Relaxed structures from a DFT study of S on Cu's site at the top of the slip by 1/6[11-2] on (111) in Cu (Fm-3m)

They can include metastable forms and reference structures, such as a clean host or a free molecule. Learned potentials proposed many of the starting structures, and made any amorphous part.

A guest at one site (Cu131S), relaxed in r2SCAN with the slip held:
132
Lattice="7.5852 -4.3793 0 0 8.7586 0 -0.5942 -0.343 22.775" pbc="T T T"
Cu 6.321 -3.651 0.993
Cu 2.528 -1.459 0.991
Cu 5.057 -1.46 0.994
Cu 1.263 0.729 0.989
Cu 3.793 0.729 0.989
Cu 6.322 0.729 0.992
Cu 0 2.919 0.991
Cu 2.528 2.92 0.989
Cu 5.058 2.92 0.993
Cu 1.264 5.11 0.994
Cu 3.792 5.11 0.992
Cu -0.001 7.299 0.993
Cu 2.528 1.46 3.049
Cu 5.056 -2.92 3.052
Cu 1.265 -0.73 3.053
Cu 3.792 -0.73 3.054
Cu 6.321 -0.731 3.056
Cu 0 1.46 3.053
Cu 5.058 1.459 3.052
Cu 1.264 3.649 3.054
Cu 6.322 3.65 3.059
Cu 3.793 3.65 3.052
Cu -0.001 5.839 3.052
Cu 2.528 5.84 3.056
Cu 3.794 -2.194 5.115
Cu 6.318 -2.19 5.115
Cu 0.001 0 5.118
Cu 2.528 -0.001 5.119
Cu 5.059 -0.002 5.114
Cu 1.263 2.19 5.119
Cu 3.795 2.191 5.115
Cu 6.323 2.19 5.117
Cu -0.003 4.382 5.115
Cu 2.528 4.382 5.114
Cu 5.058 4.381 5.117
Cu 1.262 6.567 5.115
Cu 6.321 -3.645 7.182
Cu 2.527 -1.479 7.174
Cu 5.05 -1.462 7.18
Cu 1.25 0.722 7.169
Cu 3.812 0.726 7.162
Cu 6.317 0.734 7.185
Cu -0.017 2.928 7.174
Cu 2.534 2.938 7.162
Cu 5.073 2.929 7.18
Cu 1.259 5.105 7.18
Cu 3.794 5.103 7.185
Cu 0.004 7.297 7.182
S 2.478 1.431 9.223
Cu 5.064 -2.912 9.257
Cu 1.244 -0.753 9.27
Cu 3.812 -0.751 9.252
Cu 6.326 -0.724 9.259
Cu -0.031 1.454 9.27
Cu 5.089 1.471 9.27
Cu 1.256 3.677 9.252
Cu 3.819 3.672 9.27
Cu 6.322 3.65 9.264
Cu 0.01 5.841 9.257
Cu 2.536 5.84 9.259
Cu 4.455 -1.793 11.389
Cu 6.988 -1.806 11.394
Cu 0.619 0.358 11.44
Cu 3.199 0.398 11.38
Cu 5.73 0.385 11.393
Cu 1.944 2.572 11.38
Cu 4.512 2.605 11.431
Cu 6.996 2.565 11.387
Cu 0.675 4.755 11.389
Cu 3.198 4.769 11.393
Cu 5.719 4.776 11.387
Cu 1.93 6.955 11.394
Cu 3.195 -1.068 13.447
Cu 1.931 1.115 13.449
Cu 0.672 3.301 13.447
Cu 6.982 -3.258 13.471
Cu 5.726 -1.072 13.458
Cu 4.461 1.118 13.451
Cu 6.994 1.114 13.455
Cu 3.198 3.304 13.451
Cu 5.739 3.314 13.476
Cu 1.935 5.495 13.458
Cu 4.462 5.5 13.455
Cu 0.67 7.675 13.471
Cu 5.725 -2.532 15.524
Cu 1.935 -0.342 15.52
Cu 4.461 -0.343 15.514
Cu 6.994 -0.345 15.514
Cu 0.671 1.847 15.52
Cu 3.198 1.846 15.519
Cu 5.726 1.843 15.518
Cu 1.934 4.035 15.514
Cu 4.459 4.037 15.518
Cu 6.994 4.038 15.529
Cu 0.67 6.224 15.524
Cu 3.198 6.229 15.514
Cu 4.461 -1.802 17.58
Cu 6.991 -1.802 17.581
Cu 0.672 0.388 17.586
Cu 3.2 0.387 17.582
Cu 5.726 0.385 17.577
Cu 1.935 2.578 17.582
Cu 4.463 2.577 17.58
Cu 6.99 2.577 17.581
Cu 0.67 4.765 17.58
Cu 3.196 4.767 17.577
Cu 5.726 4.765 17.581
Cu 1.935 6.956 17.581
Cu 6.99 -3.262 19.643
Cu 3.199 -1.073 19.643
Cu 5.727 -1.074 19.643
Cu 1.936 1.118 19.644
Cu 4.464 1.116 19.642
Cu 6.991 1.116 19.641
Cu 0.67 3.307 19.643
Cu 3.199 3.308 19.642
Cu 5.726 3.306 19.645
Cu 1.933 5.496 19.643
Cu 4.462 5.496 19.641
Cu 0.669 7.685 19.643
Cu 5.726 -2.534 21.706
Cu 1.934 -0.343 21.703
Cu 4.463 -0.344 21.704
Cu 6.992 -0.343 21.705
Cu 0.67 1.847 21.703
Cu 3.2 1.847 21.704
Cu 5.727 1.846 21.705
Cu 1.934 4.037 21.704
Cu 4.462 4.037 21.705
Cu 6.99 4.036 21.705
Cu 0.669 6.226 21.706
Cu 3.199 6.227 21.705

A guest at one site (Cu131S), relaxed in r2SCAN with the slip held:
132
Lattice="7.5852 -4.3793 0 0 8.7586 0 -0.5942 -0.343 22.775" pbc="T T T"
Cu 6.321 -3.649 0.987
Cu 2.528 -1.46 0.988
Cu 5.058 -1.46 0.989
Cu 1.264 0.73 0.981
Cu 3.793 0.73 0.987
Cu 6.321 0.73 0.984
Cu 0 2.919 0.988
Cu 2.529 2.92 0.987
Cu 5.056 2.919 0.99
Cu 1.264 5.11 0.989
Cu 3.793 5.109 0.984
Cu 0 7.298 0.987
Cu 5.053 -2.919 3.049
Cu 1.264 -0.732 3.049
Cu 3.796 -0.732 3.047
Cu 6.319 -0.727 3.05
Cu -0.002 1.46 3.049
Cu 2.53 1.461 3.047
Cu 5.061 1.46 3.049
Cu 6.318 3.648 3.047
Cu 1.264 3.653 3.047
Cu 3.795 3.653 3.049
Cu -0.001 5.836 3.049
Cu 2.53 5.836 3.05
Cu 3.787 -2.189 5.118
Cu 6.307 -2.181 5.108
Cu -0.014 -0.008 5.094
Cu 2.541 -0.008 5.092
Cu 5.054 0.005 5.117
Cu 1.264 2.204 5.092
Cu 3.807 2.198 5.105
Cu 6.327 2.19 5.116
Cu -0.002 4.374 5.118
Cu 2.531 4.374 5.117
Cu 5.06 4.385 5.116
Cu 1.264 6.553 5.108
Cu 6.292 -3.65 7.192
Cu 2.542 -1.482 7.192
Cu 5.057 -1.46 7.193
S 1.272 0.734 7.235
Cu 3.819 0.729 7.19
Cu 6.32 0.729 7.19
Cu -0.013 2.942 7.192
Cu 2.541 2.943 7.19
Cu 5.056 2.919 7.187
Cu 1.264 5.109 7.193
Cu 3.792 5.108 7.19
Cu -0.015 7.274 7.192
Cu 5.057 -2.923 9.267
Cu 1.261 -0.749 9.297
Cu 3.811 -0.736 9.283
Cu 6.33 -0.728 9.267
Cu -0.018 1.466 9.297
Cu 2.543 1.468 9.3
Cu 5.054 1.454 9.263
Cu 3.787 3.65 9.263
Cu 6.299 3.637 9.275
Cu 1.269 3.668 9.283
Cu -0.002 5.841 9.267
Cu 2.535 5.846 9.267
Cu 4.465 -1.807 11.399
Cu 6.989 -1.799 11.395
Cu 0.673 0.389 11.398
Cu 3.198 0.382 11.397
Cu 5.728 0.389 11.387
Cu 1.929 2.578 11.397
Cu 4.46 2.575 11.386
Cu 6.991 2.578 11.387
Cu 0.668 4.77 11.399
Cu 3.201 4.766 11.387
Cu 5.728 4.765 11.387
Cu 1.936 6.952 11.395
Cu 5.727 3.306 13.449
Cu 6.989 -3.262 13.457
Cu 3.198 -1.074 13.458
Cu 5.727 -1.07 13.454
Cu 1.934 1.117 13.464
Cu 4.461 1.117 13.453
Cu 6.991 1.12 13.455
Cu 0.669 3.306 13.458
Cu 3.198 3.305 13.453
Cu 1.937 5.495 13.454
Cu 4.465 5.495 13.455
Cu 0.669 7.684 13.457
Cu 5.726 -2.53 15.517
Cu 1.934 -0.345 15.52
Cu 4.461 -0.343 15.516
Cu 6.991 -0.342 15.515
Cu 0.668 1.847 15.52
Cu 3.199 1.847 15.518
Cu 5.727 1.848 15.513
Cu 1.934 4.035 15.516
Cu 4.464 4.035 15.513
Cu 6.99 4.036 15.517
Cu 0.672 6.224 15.517
Cu 3.2 6.225 15.515
Cu 4.462 -1.803 17.579
Cu 6.99 -1.801 17.578
Cu 0.67 0.387 17.579
Cu 3.199 0.387 17.578
Cu 5.726 0.388 17.576
Cu 1.934 2.577 17.578
Cu 4.463 2.577 17.578
Cu 6.991 2.576 17.576
Cu 0.67 4.766 17.579
Cu 3.199 4.765 17.576
Cu 5.726 4.767 17.576
Cu 1.935 6.955 17.578
Cu 6.99 -3.262 19.637
Cu 3.199 -1.073 19.639
Cu 5.727 -1.072 19.639
Cu 1.935 1.117 19.638
Cu 4.463 1.116 19.64
Cu 6.99 1.117 19.64
Cu 0.67 3.307 19.639
Cu 3.198 3.307 19.64
Cu 5.726 3.306 19.637
Cu 1.935 5.496 19.639
Cu 4.462 5.495 19.64
Cu 0.67 7.685 19.637
Cu 5.728 -2.533 21.7
Cu 1.935 -0.344 21.698
Cu 4.463 -0.344 21.701
Cu 6.992 -0.343 21.702
Cu 0.67 1.848 21.698
Cu 3.198 1.846 21.701
Cu 5.725 1.847 21.702
Cu 1.934 4.037 21.701
Cu 4.462 4.035 21.702
Cu 6.99 4.036 21.698
Cu 0.67 6.227 21.7
Cu 3.199 6.226 21.702

A guest at one site (Cu131S), relaxed in r2SCAN with the slip held:
132
Lattice="7.5852 -4.3793 0 0 8.7586 0 -0.5942 -0.343 22.775" pbc="T T T"
Cu 6.319 -3.648 0.984
Cu 2.531 -1.461 0.982
Cu 5.054 -1.457 0.984
Cu 1.266 0.731 0.983
Cu 3.796 0.731 0.984
Cu 6.319 0.727 0.983
Cu 0 2.922 0.982
Cu 2.531 2.922 0.984
Cu 5.055 2.919 0.983
Cu 1.266 5.105 0.984
Cu 3.789 5.109 0.983
Cu 0 7.297 0.984
Cu 5.041 -2.91 3.041
Cu 1.278 -0.738 3.028
Cu 0 1.476 3.028
Cu 2.544 1.469 3.041
Cu 6.307 3.641 3.028
Cu 0 5.821 3.041
Cu 3.79 -0.724 3.051
Cu 6.318 -0.734 3.052
Cu 5.063 1.46 3.052
Cu 1.268 3.644 3.051
Cu 3.796 3.655 3.052
Cu 2.523 5.839 3.052
Cu 3.793 -2.19 5.127
Cu 6.307 -2.165 5.128
S 0 0 5.13
Cu 2.558 0 5.127
Cu 5.056 0.001 5.127
Cu 1.279 2.215 5.127
Cu 3.792 2.189 5.127
Cu 6.306 2.164 5.127
Cu 0 4.38 5.127
Cu 2.529 4.379 5.127
Cu 5.028 4.379 5.127
Cu 1.279 6.544 5.128
Cu 6.307 -3.641 7.226
Cu 2.544 -1.469 7.213
Cu 5.062 -1.459 7.202
Cu 1.279 0.738 7.226
Cu 3.79 0.725 7.202
Cu 6.317 0.735 7.202
Cu 0 2.938 7.213
Cu 2.522 2.92 7.202
Cu 5.04 2.91 7.213
Cu 1.267 5.114 7.202
Cu 3.795 5.103 7.202
Cu 0 7.283 7.226
Cu 5.055 -2.918 9.273
Cu 1.266 -0.731 9.271
Cu 3.797 -0.729 9.272
Cu 6.32 -0.726 9.271
Cu 0 1.462 9.271
Cu 2.53 1.461 9.273
Cu 5.053 1.456 9.271
Cu 3.788 3.648 9.271
Cu 6.319 3.648 9.273
Cu 1.267 3.653 9.272
Cu 0 5.836 9.273
Cu 2.531 5.836 9.271
Cu 4.464 -1.802 11.389
Cu 6.99 -1.803 11.387
Cu 0.669 0.386 11.393
Cu 3.197 0.386 11.391
Cu 5.728 0.389 11.392
Cu 1.932 2.576 11.391
Cu 4.464 2.577 11.387
Cu 6.99 2.576 11.391
Cu 0.671 4.767 11.389
Cu 3.201 4.766 11.392
Cu 5.726 4.766 11.391
Cu 1.934 6.955 11.387
Cu 6.99 -3.262 13.454
Cu 3.197 -1.074 13.451
Cu 5.727 -1.072 13.451
Cu 1.934 1.117 13.453
Cu 4.462 1.118 13.45
Cu 6.992 1.116 13.454
Cu 0.669 3.306 13.451
Cu 3.199 3.306 13.45
Cu 5.727 3.306 13.454
Cu 1.935 5.496 13.451
Cu 4.462 5.497 13.454
Cu 0.67 7.684 13.454
Cu 5.727 -2.532 15.513
Cu 1.935 -0.344 15.513
Cu 4.462 -0.343 15.511
Cu 6.991 -0.343 15.514
Cu 0.67 1.847 15.513
Cu 3.198 1.847 15.514
Cu 5.727 1.846 15.513
Cu 1.934 4.036 15.511
Cu 4.462 4.037 15.513
Cu 6.991 4.036 15.514
Cu 0.671 6.225 15.513
Cu 3.198 6.226 15.514
Cu 4.463 -1.802 17.574
Cu 6.991 -1.802 17.574
Cu 0.671 0.387 17.573
Cu 3.198 0.386 17.575
Cu 5.726 0.387 17.575
Cu 1.934 2.577 17.575
Cu 4.462 2.576 17.573
Cu 6.991 2.576 17.573
Cu 0.671 4.767 17.574
Cu 3.198 4.765 17.575
Cu 5.727 4.767 17.573
Cu 1.935 6.955 17.574
Cu 6.991 -3.261 19.634
Cu 3.199 -1.074 19.636
Cu 5.727 -1.073 19.637
Cu 1.934 1.117 19.636
Cu 4.461 1.117 19.636
Cu 6.991 1.118 19.635
Cu 0.669 3.307 19.636
Cu 3.198 3.305 19.636
Cu 5.726 3.306 19.633
Cu 1.935 5.496 19.637
Cu 4.463 5.496 19.635
Cu 0.671 7.685 19.634
Cu 5.727 -2.533 21.697
Cu 1.935 -0.343 21.697
Cu 4.462 -0.343 21.694
Cu 6.991 -0.343 21.699
Cu 0.671 1.847 21.697
Cu 3.198 1.847 21.7
Cu 5.727 1.846 21.696
Cu 1.934 4.036 21.694
Cu 4.462 4.037 21.696
Cu 6.991 4.036 21.692
Cu 0.67 6.226 21.697
Cu 3.199 6.225 21.699

A guest at one site (Cu131S), relaxed in r2SCAN with the slip held:
132
Lattice="7.5852 -4.3793 0 0 8.7586 0 -0.5942 -0.343 22.775" pbc="T T T"
Cu 6.292 -3.649 0.997
Cu 2.543 -1.485 0.997
Cu 5.057 -1.46 0.997
S 1.264 0.73 0.997
Cu 3.822 0.73 0.997
Cu 6.321 0.731 0.997
Cu -0.014 2.945 0.997
Cu 2.543 2.945 0.997
Cu 5.057 2.92 0.997
Cu 1.264 5.109 0.997
Cu 3.793 5.109 0.997
Cu -0.015 7.274 0.997
Cu 5.06 -2.925 3.073
Cu 1.264 -0.746 3.096
Cu 3.808 -0.739 3.083
Cu 6.326 -0.729 3.072
Cu -0.014 1.468 3.096
Cu 2.543 1.468 3.096
Cu 5.054 1.454 3.072
Cu 3.786 3.649 3.072
Cu 6.305 3.64 3.084
Cu 1.264 3.668 3.083
Cu -0.003 5.844 3.073
Cu 2.532 5.844 3.072
Cu 3.795 -2.193 5.14
Cu 6.319 -2.188 5.142
Cu -0.002 -0.001 5.141
Cu 2.53 -0.001 5.14
Cu 5.06 0 5.141
Cu 1.264 2.192 5.14
Cu 3.794 2.191 5.142
Cu 6.318 2.187 5.14
Cu -0.001 4.383 5.14
Cu 2.53 4.382 5.141
Cu 5.053 4.379 5.14
Cu 1.264 6.566 5.142
Cu 6.32 -3.649 7.202
Cu 2.529 -1.46 7.201
Cu 5.057 -1.459 7.199
Cu 1.265 0.73 7.207
Cu 3.793 0.729 7.202
Cu 6.321 0.73 7.205
Cu 0 2.92 7.201
Cu 2.528 2.92 7.202
Cu 5.057 2.92 7.198
Cu 1.264 5.109 7.199
Cu 3.793 5.109 7.205
Cu -0.001 7.298 7.202
Cu 5.056 -2.918 9.264
Cu 1.264 -0.731 9.266
Cu 3.792 -0.73 9.265
Cu 6.32 -0.73 9.263
Cu -0.001 1.46 9.266
Cu 2.53 1.461 9.266
Cu 5.057 1.461 9.263
Cu 1.264 3.649 9.265
Cu 3.794 3.649 9.263
Cu 6.321 3.649 9.264
Cu 0.001 5.838 9.264
Cu 2.528 5.839 9.263
Cu 4.462 -1.804 11.383
Cu 6.991 -1.801 11.382
Cu 0.671 0.387 11.383
Cu 3.199 0.386 11.382
Cu 5.726 0.387 11.38
Cu 1.934 2.577 11.382
Cu 4.462 2.576 11.383
Cu 6.992 2.576 11.381
Cu 0.669 4.766 11.383
Cu 3.198 4.766 11.38
Cu 5.727 4.767 11.381
Cu 1.935 6.955 11.382
Cu 6.991 -3.262 13.443
Cu 3.199 -1.074 13.444
Cu 5.727 -1.073 13.445
Cu 1.935 1.117 13.444
Cu 4.463 1.116 13.445
Cu 6.99 1.117 13.445
Cu 0.67 3.307 13.444
Cu 3.198 3.307 13.445
Cu 5.726 3.306 13.443
Cu 1.935 5.496 13.445
Cu 4.462 5.495 13.445
Cu 0.67 7.685 13.443
Cu 5.728 -2.533 15.505
Cu 1.935 -0.344 15.503
Cu 4.463 -0.344 15.506
Cu 6.992 -0.343 15.506
Cu 0.67 1.848 15.503
Cu 3.198 1.847 15.506
Cu 5.726 1.847 15.506
Cu 1.933 4.037 15.506
Cu 4.462 4.035 15.506
Cu 6.99 4.036 15.503
Cu 0.67 6.227 15.505
Cu 3.199 6.226 15.506
Cu 4.463 -1.803 17.568
Cu 6.991 -1.803 17.566
Cu 0.67 0.387 17.561
Cu 3.199 0.387 17.566
Cu 5.727 0.387 17.563
Cu 1.935 2.577 17.566
Cu 4.463 2.576 17.569
Cu 6.991 2.576 17.566
Cu 0.67 4.767 17.568
Cu 3.198 4.766 17.563
Cu 5.726 4.766 17.566
Cu 1.934 6.956 17.566
Cu 6.989 -3.261 19.628
Cu 3.201 -1.074 19.627
Cu 5.724 -1.07 19.628
Cu 1.936 1.118 19.627
Cu 4.466 1.118 19.628
Cu 6.989 1.113 19.628
Cu 0.67 3.309 19.627
Cu 3.201 3.309 19.628
Cu 5.725 3.305 19.627
Cu 1.936 5.492 19.628
Cu 4.459 5.496 19.628
Cu 0.67 7.684 19.628
Cu 5.711 -2.524 21.685
Cu 1.948 -0.351 21.672
Cu 4.46 -0.337 21.696
Cu 6.988 -0.348 21.696
Cu 5.733 1.847 21.696
Cu 0.67 1.863 21.672
Cu 3.214 1.856 21.685
Cu 1.938 4.031 21.696
Cu 4.466 4.042 21.696
Cu 6.977 4.028 21.673
Cu 0.67 6.208 21.685
Cu 3.193 6.225 21.696

A guest at one site (Cu131S), relaxed in r2SCAN with the slip held:
132
Lattice="7.5852 -4.3793 0 0 8.7586 0 -0.5942 -0.343 22.775" pbc="T T T"
Cu 6.315 -3.649 1.007
Cu 2.525 -1.455 1.007
Cu 5.06 -1.455 1.007
Cu 1.249 0.721 1.018
Cu 3.793 0.714 1.031
Cu 6.337 0.721 1.018
Cu 0.003 2.914 1.007
Cu 2.514 2.928 1.031
Cu 5.071 2.928 1.031
Cu 1.27 5.11 1.007
Cu 3.793 5.127 1.018
Cu -0.003 7.294 1.007
Cu 5.058 -2.916 3.076
Cu 1.262 -0.733 3.075
Cu 3.793 -0.732 3.077
Cu 6.324 -0.733 3.075
Cu -0.004 1.459 3.075
Cu 2.527 1.459 3.076
Cu 5.059 1.459 3.075
Cu 1.262 3.651 3.077
Cu 3.793 3.651 3.075
Cu 6.323 3.65 3.076
Cu 0.004 5.839 3.076
Cu 2.527 5.843 3.075
Cu 3.793 -2.19 5.135
Cu 6.321 -2.19 5.14
Cu 0 0 5.134
Cu 2.528 -0.001 5.137
Cu 5.057 0 5.137
Cu 1.263 2.19 5.137
Cu 3.793 2.19 5.142
Cu 6.321 2.189 5.137
Cu 0 4.38 5.135
Cu 2.529 4.38 5.137
Cu 5.057 4.38 5.137
Cu 1.264 6.569 5.14
Cu 6.322 -3.65 7.197
Cu 2.529 -1.461 7.197
Cu 5.056 -1.46 7.197
Cu 1.264 0.73 7.197
Cu 3.793 0.729 7.199
Cu 6.32 0.73 7.198
Cu 0 2.921 7.197
Cu 2.527 2.92 7.199
Cu 5.058 2.92 7.2
Cu 1.264 5.109 7.197
Cu 3.793 5.108 7.198
Cu 0 7.3 7.197
Cu 5.057 -2.919 9.259
Cu 1.265 -0.73 9.26
Cu 3.793 -0.731 9.261
Cu 6.321 -0.73 9.26
Cu 0 1.461 9.26
Cu 2.528 1.459 9.26
Cu 5.057 1.459 9.261
Cu 3.792 3.65 9.261
Cu 6.322 3.65 9.261
Cu 1.264 3.65 9.261
Cu 0 5.839 9.259
Cu 2.528 5.839 9.26
Cu 4.463 -1.803 11.378
Cu 6.991 -1.803 11.379
Cu 0.669 0.386 11.377
Cu 3.199 0.387 11.377
Cu 5.727 0.386 11.377
Cu 1.934 2.577 11.377
Cu 4.463 2.577 11.378
Cu 6.991 2.576 11.379
Cu 0.67 4.767 11.378
Cu 3.198 4.767 11.377
Cu 5.726 4.767 11.379
Cu 1.934 6.956 11.379
Cu 6.991 -3.264 13.441
Cu 3.198 -1.072 13.44
Cu 5.727 -1.073 13.442
Cu 1.933 1.116 13.438
Cu 4.464 1.116 13.439
Cu 6.991 1.116 13.441
Cu 0.671 3.306 13.44
Cu 3.198 3.308 13.439
Cu 5.727 3.306 13.441
Cu 1.935 5.496 13.442
Cu 4.462 5.497 13.441
Cu 0.669 7.686 13.441
Cu 5.727 -2.533 15.498
Cu 1.934 -0.344 15.501
Cu 4.462 -0.343 15.501
Cu 6.991 -0.343 15.503
Cu 0.67 1.847 15.501
Cu 3.198 1.846 15.496
Cu 5.728 1.847 15.501
Cu 1.934 4.036 15.501
Cu 4.463 4.037 15.501
Cu 6.991 4.036 15.504
Cu 0.67 6.226 15.498
Cu 3.198 6.226 15.503
Cu 4.464 -1.807 17.563
Cu 6.987 -1.803 17.563
Cu 0.668 0.386 17.562
Cu 3.198 0.385 17.563
Cu 5.729 0.386 17.562
Cu 1.932 2.577 17.563
Cu 4.464 2.577 17.562
Cu 6.995 2.577 17.563
Cu 0.667 4.769 17.563
Cu 3.198 4.769 17.562
Cu 5.729 4.769 17.563
Cu 1.932 6.952 17.563
Cu 6.994 -3.257 19.631
Cu 3.198 -1.091 19.62
Cu 5.721 -1.073 19.631
Cu 1.92 1.108 19.608
Cu 4.477 1.108 19.607
Cu 6.988 1.122 19.631
Cu 0.654 3.315 19.62
Cu 3.198 3.323 19.607
Cu 5.742 3.315 19.62
Cu 1.931 5.491 19.631
Cu 4.466 5.491 19.631
Cu 0.676 7.686 19.631
Cu 5.727 -2.533 21.707
Cu 1.92 -0.368 21.707
Cu 4.477 -0.368 21.707
Cu 6.991 -0.343 21.707
Cu 0.641 1.847 21.707
S 3.198 1.847 21.707
Cu 5.756 1.846 21.706
Cu 6.991 4.036 21.707
Cu 1.92 4.061 21.707
Cu 4.477 4.062 21.706
Cu 0.67 6.227 21.707
Cu 3.198 6.226 21.707
